Relaxed structures from a DFT study of these cases:
- the reaction O-H* + MoCl5 → O-MoCl4* + HCl at a full inhibitor layer of bis(dimethylamino)dimethylsilane (bound by SiMe2(NMe2)2 + H* → SiC4H12N* + C2H7N; 2.1 per nm²), less one molecule per cell, on amorphous SiO2 with 4.1 OH per nm²
- MoCl5 adsorbed on a full inhibitor layer of bis(dimethylamino)dimethylsilane (bound by SiMe2(NMe2)2 + H* → SiC4H12N* + C2H7N; 2.1 per nm²), less one molecule per cell, on amorphous SiO2 with 4.1 OH per nm²
- the reaction O-[C4H12NSi]* + MoCl5 → O-MoCl4* + [C4H12NSi]Cl at a full inhibitor layer of bis(dimethylamino)dimethylsilane (bound by SiMe2(NMe2)2 + H* → SiC4H12N* + C2H7N; 2.1 per nm²), less one molecule per cell, on amorphous SiO2 with 4.1 OH per nm²
- the reaction O-[C4H12NSi]* + MoCl5 → O-MoCl4* + [C4H12NSi]Cl at a full inhibitor layer of bis(dimethylamino)dimethylsilane (bound by SiMe2(NMe2)2 + H* → SiC4H12N* + C2H7N; 2.1 per nm²) on amorphous SiO2 with 4.1 OH per nm²
- the reaction O-H* + MoCl5 → O-MoCl4* + HCl at a full inhibitor layer of bis(dimethylamino)dimethylsilane (bound by SiMe2(NMe2)2 + H* → SiC4H12N* + C2H7N; 2.1 per nm²) on amorphous SiO2 with 4.1 OH per nm²
- MoCl5 adsorbed on a full inhibitor layer of bis(dimethylamino)dimethylsilane (bound by SiMe2(NMe2)2 + H* → SiC4H12N* + C2H7N; 2.1 per nm²) on amorphous SiO2 with 4.1 OH per nm²

They can include metastable forms and reference structures, such as a clean host or a free molecule. Learned potentials proposed many of the starting structures, and made any amorphous part.

A slab (C8Cl4H33MoN2O60Si31, net moment 1 μB), relaxed in r2SCAN+rVV10 with the first 34 atoms held:
139
Lattice="12.0481 0 0 -0.1842 12.0409 0 0 0 30" pbc="T T F"
H 6.495 8.504 6
H 1.397 2.37 6.221
H 5.891 4.253 6.189
H 11.44 11.547 6.235
O 0.269 11.591 6.618
O 0.771 2.226 6.933
O 8.161 3.645 7.092
H 10.633 4.226 7.212
Si 6.606 3.958 7.436
Si 6.571 8.685 7.449
Si 0.771 0.764 7.654
O 7.192 10.182 7.744
H 2.94 4.14 7.884
Si 9.444 3.98 8.027
O 5.941 2.668 8.148
O 7.549 7.546 8.092
O 5.076 8.57 8.086
O 2.237 0.405 8.21
O 6.488 5.182 8.481
O 9.145 0.083 8.704
O 11.695 0.874 8.784
O 9.067 5.368 8.81
O 3.884 10.753 8.875
O 9.703 2.679 8.951
Si 7.654 6.183 8.968
Si 7.948 10.878 9.001
Si 3.326 0.06 9.346
Si 10.2 1.178 9.301
Si 4.285 9.267 9.312
O 8.806 9.659 9.647
O 2.968 8.441 9.835
O 6.863 11.426 10.101
O 5.329 9.28 10.562
O 2.308 11.819 10.685
Si 3.009 4.3 9.331
O 3.017 5.896 9.467
O 4.469 1.164 9.66
Si 5.358 2.516 9.659
O 4.374 3.743 9.99
O 1.794 3.613 10.158
O 7.315 6.456 10.521
Si 2.853 7.025 10.578
O 6.542 2.632 10.767
O 10.346 1.105 10.907
Si 9.187 9.474 11.217
O 1.41 6.797 11.286
O 10.672 10.019 11.467
O 11.737 3.278 11.581
O 4.132 7.039 11.589
Si 1.306 3.326 11.678
O 9.012 7.962 11.741
Si 7.101 11.488 11.711
O 9.043 3.174 11.768
Si 10.454 2.369 11.927
Si 4.982 8.4 11.923
Si 7.598 2.451 11.978
Si 7.683 7.059 11.97
Si 1.999 0.303 12.125
O 7.934 0.874 12.057
O 8.171 10.362 12.091
O 1.981 1.938 12.216
O 0.297 11.866 12.317
O 6.41 7.931 12.525
O 1.703 4.587 12.654
Si 1.166 6.129 12.747
O 5.851 11.306 12.723
Si 11.425 10.628 12.753
O 4.001 9.254 12.884
O 8.007 5.895 13.027
O 11.696 6.14 13.332
O 0.304 9.405 13.257
O 2.717 11.611 13.253
O 10.733 1.821 13.426
O 7.047 2.837 13.451
H 4.977 5.513 13.594
O 1.922 7.19 13.74
O 10.367 11.249 13.842
Si 3.358 10.291 13.956
Si 1.137 8.516 14.321
Si 10.191 0.684 14.418
Si 5.91 11.367 14.372
H 4.957 4.006 14.503
Si 8.55 5.66 14.539
O 9.283 4.203 14.596
C 4.745 5.074 14.568
H 3.672 5.202 14.723
O 8.666 1.044 14.779
Si 7.303 1.953 14.808
O 7.168 10.469 14.834
O 6.117 0.856 14.86
Si 11.278 6.549 14.872
O 9.687 6.777 14.908
O 2.276 9.504 14.887
O 4.522 10.774 14.942
H 10.014 4.114 15.22
H 5.799 8.25 15.169
O 0.018 7.908 15.323
O 7.356 5.813 15.586
H 7.458 10.5 15.751
O 10.934 0.789 15.899
O 11.738 5.37 15.888
Si 5.739 5.912 15.887
C 5.381 7.724 16.03
O 7.165 2.869 16.114
H 4.312 7.936 16.081
H 2.556 6.234 16.346
H 7.912 2.894 16.733
H 4.008 3.783 16.757
H 5.846 8.154 16.921
H 1.557 3.31 17.066
Cl 10.588 10.075 17.138
H 1.836 7.574 17.241
C 2.022 6.5 17.261
N 5.459 5.136 17.418
Si 0.466 5.485 17.363
Mo 10.277 0.264 17.535
C 4.645 3.964 17.62
H 9.698 5.391 17.564
H 5.264 3.071 17.774
C 0.901 3.747 17.824
H 0.014 3.123 17.91
Cl 7.931 11.703 17.929
Cl 9.592 2.514 18.053
H 2.698 6.281 18.091
H 9.461 7.049 18.143
C 9.966 6.096 18.35
N 11.398 6.286 18.415
H 6.875 6.366 18.353
H 4.005 4.089 18.503
C 6.328 5.44 18.53
H 7.065 4.638 18.69
H 1.426 3.719 18.781
H 11.359 8.228 19.219
Cl 11.699 0.331 19.27
H 9.573 5.702 19.297
C 11.792 7.239 19.427
H 5.752 5.548 19.458
H 0.827 7.346 19.466
H 11.442 6.925 20.418

A slab (C8Cl5H34MoN2O60Si31, net moment 1 μB), relaxed in r2SCAN+rVV10 with the first 34 atoms held:
141
Lattice="12.0481 0 0 -0.1842 12.0409 0 0 0 27.5" pbc="T T F"
H 6.495 8.504 6
H 1.397 2.37 6.221
H 5.891 4.253 6.189
H 11.44 11.547 6.235
O 0.269 11.591 6.618
O 0.771 2.226 6.933
O 8.161 3.645 7.092
H 10.633 4.226 7.212
Si 6.606 3.958 7.436
Si 6.571 8.685 7.449
Si 0.771 0.764 7.654
O 7.192 10.182 7.743
H 2.94 4.14 7.884
Si 9.444 3.98 8.027
O 5.941 2.668 8.148
O 7.549 7.546 8.092
O 5.076 8.57 8.086
O 2.237 0.405 8.21
O 6.488 5.182 8.481
O 9.145 0.083 8.704
O 11.695 0.874 8.784
O 9.067 5.368 8.81
O 3.884 10.753 8.875
O 9.703 2.679 8.951
Si 7.654 6.183 8.968
Si 7.948 10.878 9
Si 3.326 0.06 9.347
Si 10.2 1.178 9.301
Si 4.285 9.267 9.312
O 8.806 9.659 9.647
O 2.968 8.441 9.835
O 6.863 11.426 10.101
O 5.329 9.28 10.562
O 2.308 11.819 10.685
Si 3.021 4.295 9.331
O 3.013 5.889 9.472
O 4.472 1.163 9.66
Si 5.366 2.512 9.663
O 4.392 3.747 9.991
O 1.814 3.58 10.145
O 7.313 6.457 10.521
Si 2.848 7.024 10.579
O 6.558 2.617 10.772
O 10.343 1.08 10.899
Si 9.189 9.486 11.224
O 1.402 6.794 11.283
O 11.74 3.262 11.533
O 10.654 10.042 11.535
O 4.13 7.034 11.586
Si 1.31 3.306 11.662
O 9.013 7.97 11.729
Si 7.089 11.489 11.709
O 9.06 3.162 11.836
Si 10.485 2.327 11.92
Si 4.968 8.401 11.917
O 7.973 0.852 12.036
Si 7.6 2.415 11.996
Si 7.665 7.096 11.957
Si 2.004 0.28 12.143
O 8.14 10.342 12.108
O 1.962 1.916 12.218
O 0.319 11.808 12.376
O 6.408 7.972 12.513
O 1.707 4.574 12.625
Si 1.17 6.116 12.745
O 5.847 11.359 12.732
O 3.991 9.264 12.861
Si 11.398 10.62 12.853
O 7.968 5.974 13.058
O 2.751 11.612 13.265
O 10.759 1.825 13.409
O 11.714 6.105 13.36
O 0.206 9.354 13.385
O 7.055 2.776 13.472
H 9.292 3.864 13.58
O 1.935 7.176 13.727
O 10.346 11.276 13.921
Si 3.369 10.277 13.962
Si 1.137 8.466 14.375
H 7.985 10.385 14.425
Si 5.948 11.324 14.39
Si 10.309 0.753 14.545
O 9.284 4.226 14.477
Si 8.589 5.689 14.522
O 8.747 1.093 14.835
Si 7.348 1.928 14.864
Si 11.313 6.455 14.926
O 9.726 6.781 14.928
O 2.287 9.478 14.872
O 7.139 10.346 14.883
O 4.561 10.72 14.942
O 6.212 0.783 14.954
H 1.452 2.834 15.144
H 4.64 6.691 15.137
H 5.642 8.147 15.124
H 2.495 4.234 15.411
O 0.104 7.775 15.42
O 7.45 5.665 15.659
O 11.227 0.871 15.844
C 5.19 7.391 15.771
C 1.871 3.49 15.913
O 11.647 5.225 15.885
H 7.286 3.833 16.016
O 7.156 2.881 16.143
H 11.316 1.738 16.348
H 4.483 7.907 16.426
H 2.523 2.883 16.546
Si 6.553 6.591 16.719
H 7.967 8.574 16.844
H 9.677 3.955 16.941
Si 0.512 4.293 16.878
Cl 1.991 11.933 16.903
H 4.014 5.36 17.016
H 4.775 3.779 17.331
N 11.49 3.032 17.471
C 7.691 7.788 17.551
C 4.645 4.806 17.708
C 10.103 3.395 17.771
H 9.504 2.49 17.904
N 5.917 5.46 17.876
H 1.722 6.195 17.898
H 8.613 7.317 17.899
Cl 5.548 10.988 18.113
C 1.109 5.37 18.269
Cl 2.897 9.137 18.269
H 1.082 2.069 18.397
H 7.2 8.266 18.402
C 0.022 2.257 18.576
H 6.956 3.793 18.629
Mo 3.388 11.396 18.565
H 11.568 1.288 18.656
H 10.024 3.992 18.692
H 4.128 4.726 18.67
Cl 4.078 1.621 18.845
H 0.263 5.812 18.801
C 6.75 4.842 18.883
H 1.704 4.809 18.993
H 7.697 5.372 18.982
H 11.969 2.78 19.535
H 6.242 4.851 19.855
Cl 2.606 11.307 20.659

A slab (C8Cl5H34MoN2O60Si31, net moment 1 μB), relaxed in r2SCAN+rVV10 with the first 34 atoms held:
141
Lattice="12.0481 0 0 -0.1842 12.0409 0 0 0 27.5" pbc="T T F"
H 6.495 8.504 6
H 1.397 2.37 6.221
H 5.891 4.253 6.189
H 11.44 11.547 6.235
O 0.269 11.591 6.618
O 0.771 2.226 6.933
O 8.161 3.645 7.092
H 10.633 4.226 7.212
Si 6.606 3.958 7.436
Si 6.571 8.685 7.449
Si 0.771 0.764 7.654
O 7.192 10.182 7.743
H 2.94 4.14 7.884
Si 9.444 3.98 8.027
O 5.941 2.668 8.148
O 7.549 7.546 8.092
O 5.076 8.57 8.086
O 2.237 0.405 8.21
O 6.488 5.182 8.481
O 9.145 0.083 8.704
O 11.695 0.874 8.784
O 9.067 5.368 8.81
O 3.884 10.753 8.875
O 9.703 2.679 8.951
Si 7.654 6.183 8.968
Si 7.948 10.878 9
Si 3.326 0.06 9.347
Si 10.2 1.178 9.301
Si 4.285 9.267 9.312
O 8.806 9.659 9.647
O 2.968 8.441 9.835
O 6.863 11.426 10.101
O 5.329 9.28 10.562
O 2.308 11.819 10.685
Si 3.017 4.297 9.33
O 3.037 5.894 9.455
O 4.471 1.162 9.658
Si 5.363 2.512 9.663
O 4.381 3.741 9.992
O 1.803 3.613 10.16
O 7.305 6.46 10.517
Si 2.866 7.02 10.566
O 6.537 2.624 10.783
O 10.351 1.098 10.902
Si 9.178 9.474 11.222
O 1.42 6.791 11.263
O 11.727 3.284 11.55
O 10.659 10.011 11.493
O 4.137 7.035 11.586
Si 1.294 3.318 11.672
O 9 7.963 11.747
Si 7.091 11.502 11.708
O 9.042 3.177 11.758
Si 10.452 2.364 11.919
Si 4.977 8.402 11.922
O 7.962 0.869 12.034
Si 7.607 2.442 11.988
Si 7.668 7.061 11.963
Si 1.994 0.288 12.134
O 8.142 10.349 12.107
O 1.955 1.925 12.216
O 0.304 11.82 12.343
O 6.407 7.939 12.526
O 1.683 4.582 12.652
Si 1.164 6.131 12.721
O 5.845 11.362 12.73
Si 11.404 10.609 12.794
O 4.002 9.257 12.881
O 7.976 5.894 13.02
O 11.68 6.186 13.263
O 0.243 9.366 13.329
O 2.726 11.606 13.26
O 10.746 1.826 13.403
O 7.071 2.798 13.474
H 4.911 5.391 13.673
O 1.923 7.174 13.73
O 10.33 11.235 13.857
Si 3.365 10.286 13.966
Si 1.134 8.482 14.35
H 7.941 10.36 14.39
Si 5.93 11.353 14.39
Si 10.272 0.709 14.468
Si 8.548 5.634 14.511
O 9.243 4.163 14.6
H 4.875 3.927 14.654
C 4.699 5.004 14.674
O 8.715 1.009 14.768
Si 7.365 1.916 14.836
Si 11.281 6.504 14.827
O 6.179 0.822 14.937
H 3.638 5.184 14.862
O 9.687 6.746 14.873
O 2.278 9.485 14.884
O 7.127 10.397 14.902
O 4.54 10.758 14.946
H 10.114 4.121 15.02
H 5.77 8.184 15.036
O 0.054 7.809 15.371
H 2.173 3.519 15.602
O 7.354 5.687 15.582
O 11.657 5.199 15.695
O 11.181 0.917 15.779
H 0.858 2.376 15.912
Si 5.736 5.903 15.915
C 5.385 7.711 15.941
H 4.308 7.89 15.989
H 7.591 3.713 16.116
O 7.237 2.818 16.165
C 1.478 3.153 16.362
H 11.114 0.279 16.511
H 5.845 8.23 16.784
H 4.272 3.64 16.926
Si 0.444 4.55 16.98
H 2.22 6.26 17.042
H 2.069 2.695 17.158
Cl 8.92 8.581 17.263
N 5.508 5.226 17.499
C 1.441 5.924 17.735
C 4.799 4.007 17.802
H 0.829 6.793 17.985
Cl 8.082 0.276 18.089
H 5.49 3.22 18.131
N 11.272 3.969 18.06
H 9.221 4.459 18.071
H 10.322 5.847 18.087
H 10.282 2.117 18.245
Cl 10.872 10.999 18.219
H -0.002 2.034 18.285
H 6.725 6.712 18.353
C 10.182 4.83 18.46
C 11.191 2.631 18.594
H 4.073 4.176 18.608
H 1.936 5.585 18.648
C 6.263 5.758 18.609
Mo 8.635 10.291 18.689
H 7.061 5.063 18.911
Cl 6.482 9.569 19.186
H 5.618 5.913 19.483
H 10.096 4.875 19.552
H 11.154 2.649 19.69
Cl 9.273 9.934 20.809

A slab (C8Cl5H34MoN2O60Si31, net moment 1 μB), relaxed in r2SCAN+rVV10 with the first 34 atoms held:
141
Lattice="12.0481 0 0 -0.1842 12.0409 0 0 0 27.5" pbc="T T F"
H 6.495 8.504 6
H 1.397 2.37 6.221
H 5.891 4.253 6.189
H 11.44 11.547 6.235
O 0.269 11.591 6.618
O 0.771 2.226 6.933
O 8.161 3.645 7.092
H 10.633 4.226 7.212
Si 6.606 3.958 7.436
Si 6.571 8.685 7.449
Si 0.771 0.764 7.654
O 7.192 10.182 7.743
H 2.94 4.14 7.884
Si 9.444 3.98 8.027
O 5.941 2.668 8.148
O 7.549 7.546 8.092
O 5.076 8.57 8.086
O 2.237 0.405 8.21
O 6.488 5.182 8.481
O 9.145 0.083 8.704
O 11.695 0.874 8.784
O 9.067 5.368 8.81
O 3.884 10.753 8.875
O 9.703 2.679 8.951
Si 7.654 6.183 8.968
Si 7.948 10.878 9
Si 3.326 0.06 9.347
Si 10.2 1.178 9.301
Si 4.285 9.267 9.312
O 8.806 9.659 9.647
O 2.968 8.441 9.835
O 6.863 11.426 10.101
O 5.329 9.28 10.562
O 2.308 11.819 10.685
Si 3.022 4.295 9.331
O 3.013 5.889 9.47
O 4.472 1.163 9.66
Si 5.367 2.512 9.663
O 4.392 3.747 9.991
O 1.815 3.58 10.144
O 7.314 6.456 10.521
Si 2.848 7.023 10.578
O 6.557 2.614 10.775
O 10.343 1.081 10.899
Si 9.188 9.486 11.224
O 1.402 6.794 11.283
O 11.738 3.263 11.53
O 10.653 10.043 11.535
O 4.131 7.032 11.585
Si 1.308 3.307 11.661
O 9.013 7.969 11.728
Si 7.089 11.489 11.709
O 9.058 3.163 11.835
Si 10.483 2.33 11.918
Si 4.97 8.399 11.916
O 7.975 0.851 12.038
Si 7.598 2.413 11.999
Si 7.667 7.093 11.958
Si 2.003 0.28 12.142
O 8.138 10.341 12.108
O 1.96 1.916 12.218
O 0.32 11.808 12.378
O 6.408 7.97 12.513
O 1.705 4.574 12.625
Si 1.17 6.116 12.745
O 5.846 11.361 12.732
O 3.992 9.261 12.859
Si 11.395 10.622 12.853
O 7.969 5.973 13.06
O 2.753 11.613 13.263
O 10.758 1.828 13.407
O 11.713 6.105 13.36
O 0.201 9.355 13.386
O 7.055 2.772 13.475
H 9.288 3.864 13.587
O 1.934 7.177 13.726
O 10.343 11.28 13.919
Si 3.371 10.277 13.958
Si 1.135 8.466 14.374
H 7.984 10.378 14.416
Si 5.95 11.325 14.39
Si 10.311 0.757 14.545
O 9.278 4.226 14.484
Si 8.582 5.689 14.529
O 8.753 1.1 14.845
Si 7.349 1.93 14.872
Si 11.311 6.455 14.926
O 9.724 6.779 14.931
O 2.286 9.48 14.867
O 7.14 10.344 14.879
O 4.56 10.721 14.94
O 6.218 0.78 14.959
H 1.548 2.92 15.145
H 5.644 8.161 15.145
H 4.642 6.706 15.198
O 0.104 7.774 15.42
H 2.541 4.346 15.457
O 7.441 5.671 15.661
O 11.242 0.872 15.835
C 5.202 7.416 15.812
C 1.932 3.573 15.933
O 11.648 5.223 15.883
H 7.264 3.839 16.019
O 7.155 2.885 16.147
H 11.355 1.739 16.336
H 4.506 7.942 16.47
H 2.594 2.978 16.566
Cl 2.217 0.012 16.706
Si 6.58 6.616 16.741
H 8.006 8.598 16.812
H 9.707 3.891 16.932
Si 0.532 4.321 16.887
H 3.997 5.514 17.205
N 11.546 3.022 17.462
H 4.696 3.896 17.469
C 7.769 7.801 17.521
C 10.149 3.346 17.763
H 8.709 7.322 17.805
H 9.576 2.424 17.898
C 4.647 4.928 17.853
N 5.958 5.521 17.931
H 1.663 6.261 17.923
Cl 5.466 10.706 18.144
Cl 2.643 9.192 18.235
C 1.08 5.411 18.286
H 1.167 2.113 18.395
H 7.333 8.264 18.408
Mo 3.339 11.411 18.383
H 11.682 1.269 18.63
C 0.098 2.257 18.564
H 6.992 3.815 18.612
Cl 4.358 1.531 18.682
H 10.053 3.941 18.683
H 4.194 4.876 18.849
H 0.215 5.819 18.816
C 6.828 4.865 18.886
H 7.794 5.368 18.937
H 1.692 4.871 19.011
H -0.031 2.765 19.528
H 6.375 4.882 19.885
Cl 2.456 11.518 20.444

A slab (C8Cl5H34MoN2O60Si31, net moment 1 μB), relaxed in r2SCAN+rVV10 with the first 34 atoms held:
141
Lattice="12.0481 0 0 -0.1842 12.0409 0 0 0 27.5" pbc="T T F"
H 6.495 8.504 6
H 1.397 2.37 6.221
H 5.891 4.253 6.189
H 11.44 11.547 6.235
O 0.269 11.591 6.618
O 0.771 2.226 6.933
O 8.161 3.645 7.092
H 10.633 4.226 7.212
Si 6.606 3.958 7.436
Si 6.571 8.685 7.449
Si 0.771 0.764 7.654
O 7.192 10.182 7.743
H 2.94 4.14 7.884
Si 9.444 3.98 8.027
O 5.941 2.668 8.148
O 7.549 7.546 8.092
O 5.076 8.57 8.086
O 2.237 0.405 8.21
O 6.488 5.182 8.481
O 9.145 0.083 8.704
O 11.695 0.874 8.784
O 9.067 5.368 8.81
O 3.884 10.753 8.875
O 9.703 2.679 8.951
Si 7.654 6.183 8.968
Si 7.948 10.878 9
Si 3.326 0.06 9.347
Si 10.2 1.178 9.301
Si 4.285 9.267 9.312
O 8.806 9.659 9.647
O 2.968 8.441 9.835
O 6.863 11.426 10.101
O 5.329 9.28 10.562
O 2.308 11.819 10.685
Si 3.019 4.302 9.334
O 3.035 5.897 9.473
O 4.475 1.16 9.663
Si 5.368 2.511 9.666
O 4.382 3.737 9.994
O 1.799 3.625 10.165
O 7.303 6.463 10.518
Si 2.857 7.027 10.583
O 6.553 2.624 10.789
O 10.34 1.072 10.903
Si 9.197 9.462 11.212
O 1.412 6.801 11.283
O 10.691 9.99 11.437
O 11.735 3.241 11.57
O 4.129 7.045 11.602
Si 1.304 3.33 11.682
O 9.01 7.951 11.73
Si 7.102 11.463 11.717
Si 10.488 2.298 11.943
O 9.068 3.137 11.862
Si 4.966 8.414 11.924
O 7.967 0.841 12.031
Si 7.597 2.4 12.008
Si 7.651 7.093 11.962
Si 2.002 0.313 12.123
O 8.179 10.343 12.094
O 1.986 1.946 12.217
O 0.302 11.862 12.285
O 6.405 7.993 12.513
O 1.658 4.596 12.662
Si 1.137 6.147 12.746
Si 11.458 10.599 12.715
O 5.873 11.325 12.766
O 3.975 9.286 12.856
O 7.907 5.953 13.055
O 0.361 9.393 13.208
O 11.653 6.213 13.283
O 2.712 11.635 13.266
O 10.769 1.772 13.441
O 7.077 2.739 13.502
H 9.318 3.923 13.515
O 1.914 7.172 13.757
O 10.4 11.201 13.8
Si 3.339 10.299 13.946
Si 1.138 8.509 14.325
O 9.34 4.259 14.422
Si 5.951 11.302 14.425
Si 10.269 0.614 14.45
Si 8.549 5.674 14.518
O 8.734 0.936 14.786
Si 11.233 6.586 14.842
Si 7.39 1.873 14.874
H 4.639 6.401 14.896
O 9.639 6.83 14.886
O 2.275 9.506 14.887
O 7.056 10.258 14.923
O 4.515 10.755 14.942
O 6.226 0.76 14.998
H 5.569 7.892 15.078
H 2.037 3.733 15.309
O -0.01 7.937 15.306
H 7.866 10.476 15.406
C 5.074 7.086 15.628
O 7.439 5.551 15.665
H 0.718 2.644 15.754
O 11.681 5.397 15.802
O 11.114 0.719 15.864
H 7.407 3.761 16.068
O 7.389 2.795 16.177
C 1.454 3.348 16.151
H 4.27 7.535 16.214
H 4.126 4.577 16.374
Cl 9.703 10.065 16.591
H 10.163 3.46 16.719
Si 6.343 6.286 16.718
H 2.119 2.8 16.816
H 4.355 10.225 16.815
H 2.332 6.429 16.921
H 5.015 3.177 17.003
Si 0.57 4.749 16.979
H 7.558 8.363 17.11
C 4.626 4.171 17.254
Mo 10.954 11.864 17.484
N 5.671 5.068 17.707
C 1.666 6.055 17.704
C 7.313 7.496 17.726
C 10.156 3.756 17.767
H 9.393 4.54 17.889
Cl 0.565 10.383 17.857
H 3.87 4.042 18.038
H 1.077 6.902 18.066
H 8.259 7.081 18.084
Cl 4.301 9.883 18.061
N 11.454 4.24 18.182
H 9.85 2.903 18.38
H 2.301 5.701 18.516
Cl 0.3 1.418 18.637
H 6.743 7.857 18.583
H 6.8 3.605 18.747
Cl 9.431 0.148 18.93
C 6.327 4.582 18.909
H 7.09 5.285 19.243
C 11.542 4.541 19.59
H 5.599 4.47 19.722
H 0.495 4.875 19.857
H 10.828 5.33 19.865
H 11.299 3.652 20.181

A slab (C8Cl4H33MoN2O60Si31, net moment 1 μB), relaxed in r2SCAN+rVV10 with the first 34 atoms held:
139
Lattice="12.0481 0 0 -0.1842 12.0409 0 0 0 27.5" pbc="T T F"
H 6.495 8.504 6
H 1.397 2.37 6.221
H 5.891 4.253 6.189
H 11.44 11.547 6.235
O 0.269 11.591 6.618
O 0.771 2.226 6.933
O 8.161 3.645 7.092
H 10.633 4.226 7.212
Si 6.606 3.958 7.436
Si 6.571 8.685 7.449
Si 0.771 0.764 7.654
O 7.192 10.182 7.743
H 2.94 4.14 7.884
Si 9.444 3.98 8.027
O 5.941 2.668 8.148
O 7.549 7.546 8.092
O 5.076 8.57 8.086
O 2.237 0.405 8.21
O 6.488 5.182 8.481
O 9.145 0.083 8.704
O 11.695 0.874 8.784
O 9.067 5.368 8.81
O 3.884 10.753 8.875
O 9.703 2.679 8.951
Si 7.654 6.183 8.968
Si 7.948 10.878 9
Si 3.326 0.06 9.347
Si 10.2 1.178 9.301
Si 4.285 9.267 9.312
O 8.806 9.659 9.647
O 2.968 8.441 9.835
O 6.863 11.426 10.101
O 5.329 9.28 10.562
O 2.308 11.819 10.685
Si 3.022 4.302 9.334
O 3.037 5.896 9.472
O 4.475 1.161 9.662
Si 5.369 2.51 9.666
O 4.385 3.737 9.994
O 1.803 3.622 10.164
O 7.302 6.464 10.517
Si 2.858 7.026 10.582
O 6.554 2.622 10.79
O 10.341 1.073 10.902
Si 9.195 9.463 11.211
O 1.412 6.799 11.278
O 10.689 9.991 11.436
O 11.736 3.242 11.565
O 4.129 7.044 11.601
Si 1.306 3.327 11.68
O 9.008 7.951 11.73
Si 7.101 11.463 11.718
Si 10.49 2.301 11.94
O 9.069 3.138 11.862
Si 4.961 8.417 11.926
O 7.972 0.84 12.031
Si 7.6 2.398 12.007
Si 7.647 7.096 11.961
Si 2.003 0.308 12.126
O 8.179 10.344 12.094
O 1.985 1.943 12.218
O 0.3 11.861 12.282
O 6.402 7.992 12.514
O 1.657 4.594 12.66
Si 1.134 6.145 12.74
Si 11.459 10.598 12.713
O 5.874 11.329 12.764
O 3.968 9.284 12.856
O 7.904 5.953 13.053
O 0.355 9.388 13.205
O 11.649 6.211 13.274
O 2.706 11.628 13.27
O 10.774 1.776 13.439
O 7.082 2.738 13.503
H 9.31 3.919 13.52
O 1.91 7.165 13.755
O 10.4 11.202 13.8
Si 3.345 10.298 13.959
Si 1.137 8.507 14.32
Si 10.278 0.618 14.447
O 9.332 4.259 14.425
Si 5.944 11.297 14.428
Si 8.544 5.677 14.515
O 8.747 0.941 14.797
Si 11.232 6.583 14.833
Si 7.394 1.87 14.874
O 9.638 6.828 14.886
O 2.271 9.5 14.886
O 7.064 10.26 14.922
O 4.519 10.752 14.941
O 6.235 0.757 14.998
H 4.554 6.476 15.03
H 5.595 7.901 15.093
H 2.074 3.768 15.293
O -0.012 7.932 15.301
H 7.897 10.504 15.344
H 0.769 2.658 15.725
O 7.429 5.561 15.66
C 5.088 7.149 15.705
O 11.682 5.39 15.788
O 11.135 0.72 15.859
C 1.492 3.371 16.13
H 7.409 3.762 16.061
O 7.387 2.797 16.176
H 4.356 7.675 16.323
H 4.135 4.611 16.443
Cl 9.741 10.069 16.606
H 10.19 3.452 16.704
Si 6.372 6.306 16.742
H 2.163 2.829 16.796
H 2.327 6.457 16.894
H 5.038 3.209 17.042
Si 0.585 4.755 16.96
H 7.618 8.368 17.109
C 4.653 4.201 17.31
Mo 11.009 11.861 17.47
N 5.708 5.096 17.747
C 1.668 6.076 17.68
C 7.376 7.505 17.732
C 10.19 3.729 17.758
Cl 0.63 10.375 17.808
H 9.412 4.494 17.903
H 1.069 6.914 18.044
H 3.914 4.065 18.109
H 8.324 7.085 18.074
N 11.482 4.232 18.168
H 9.907 2.858 18.358
H 2.31 5.727 18.49
Cl 0.384 1.406 18.609
H 6.827 7.87 18.603
H 6.861 3.62 18.744
C 6.392 4.597 18.927
Cl 9.519 0.148 18.957
H 7.165 5.296 19.249
C 11.572 4.521 19.578
H 5.684 4.477 19.757
H 0.508 4.907 19.836
H 10.819 5.267 19.869
H 11.385 3.615 20.164
